Relaxed surfaces of VSCl (C2/m)

Miller indices refer to the conventional cell with roughly a = 13.0 Å, b = 3.5 Å, c = 5.9 Å, beta = 116.0°. A slab's termination, or an adsorbate's site, needn't be the most stable one. Unless it was free, the lattice is the bulk crystal's, which may come from another functional.

A (100) slab (6 Cl, 6 S and 6 V atoms, net moment 12 μB), relaxed in r2SCAN+rVV10:
18
Lattice="3.4689 0 0 0 5.8826 0 0 0 29.1391" pbc="T T F"
S 0 4.054 7.263
Cl 1.734 1.124 7.432
V 1.734 3.321 8.695
V 0 5.777 8.753
Cl 0 2.094 10.013
S 1.734 5.043 10.184
S 1.734 1.217 13.109
Cl 0 4.163 13.282
V 0 0.481 14.538
V 1.734 2.938 14.601
Cl 1.734 5.138 15.858
S 0 2.201 16.03
S 0 4.258 18.955
Cl 1.734 1.325 19.126
V 0 0.098 20.444
V 1.734 3.524 20.386
Cl 0 2.295 21.707
S 1.734 5.247 21.876

A (201) slab (8 Cl, 8 S and 8 V atoms, net moment 16 μB), relaxed in r2SCAN+rVV10:
24
Lattice="3.4689 0 0 1.7344 10.496 0 0 0 27.3358" pbc="T T F"
S 1.734 4.787 7.323
Cl 1.734 1.758 8.17
V 3.469 3.428 8.221
Cl 3.469 7.282 9.038
V 1.734 5.546 9.497
S 3.469 4.126 10.321
S 1.734 9.842 10.523
V 3.469 8.436 11.306
Cl 1.734 6.689 11.74
Cl 1.734 1.695 12.33
V 1.734 10.441 12.722
S 3.469 9.034 13.501
S 3.469 4.218 13.835
V 1.734 2.811 14.613
Cl 3.469 1.061 15.006
Cl 1.734 6.564 15.596
V 3.469 4.816 16.03
S 1.734 3.41 16.813
S 3.469 9.126 17.015
V 1.734 7.706 17.839
Cl 3.469 5.97 18.298
V 3.469 9.824 19.115
Cl 3.469 0.998 19.166
S 1.734 8.465 20.012

A (40-1) slab (8 Cl, 8 S and 8 V atoms, net moment 16 μB), relaxed in r2SCAN+rVV10:
24
Lattice="3.4689 0 0 1.7344 10.6552 0 0 0 29.0541" pbc="T T F"
Cl 1.734 8.85 7.612
S 3.469 5.824 8.736
V 3.469 8.021 9.06
V 1.734 5.934 10.377
Cl 1.734 3.412 10.476
S 1.734 8.208 10.674
S 3.469 0.842 11.944
Cl 3.469 5.624 12.136
V 3.469 3.1 12.262
V 1.734 1.003 13.546
Cl 3.469 9.136 13.728
S 1.734 3.259 13.858
S 1.734 6.59 15.196
Cl 3.469 0.712 15.326
V 1.734 8.846 15.508
V 3.469 6.748 16.792
Cl 3.469 4.225 16.918
S 3.469 9.006 17.11
S 1.734 1.641 18.38
Cl 1.734 6.437 18.578
V 1.734 3.914 18.677
V 3.469 1.828 19.994
S 3.469 4.024 20.318
Cl 1.734 0.998 21.442

A (101) slab (12 Cl, 12 S and 12 V atoms, net moment 24 μB), relaxed in r2SCAN+rVV10:
36
Lattice="3.4689 0 0 0 16.4281 0 0 0 27.7518" pbc="T T F"
S 0 9.789 7.309
Cl 0 6.655 7.566
V 1.734 8.284 7.933
S 1.734 3.731 9.374
Cl 1.734 0.589 9.533
Cl 1.734 11.911 9.47
V 0 10.12 9.587
V 0 2.206 9.952
S 1.734 8.568 10.126
S 0 14.142 11.421
Cl 0 5.769 11.593
V 1.734 3.989 11.66
V 1.734 12.609 11.916
Cl 0 10.81 12.008
S 0 2.423 12.155
S 1.734 7.952 13.566
Cl 1.734 16.094 13.645
V 0 14.301 13.696
Cl 1.734 4.629 14.107
V 0 6.422 14.056
S 1.734 12.771 14.185
S 0 1.872 15.597
Cl 0 9.913 15.744
V 1.734 8.114 15.836
V 1.734 0.306 16.091
Cl 0 14.953 16.159
S 0 6.581 16.331
S 1.734 12.155 17.626
V 0 2.088 17.8
Cl 1.734 3.706 18.219
V 0 10.603 18.164
Cl 1.734 8.812 18.282
S 1.734 0.564 18.377
V 1.734 12.439 19.819
Cl 0 14.068 20.186
S 0 10.934 20.443
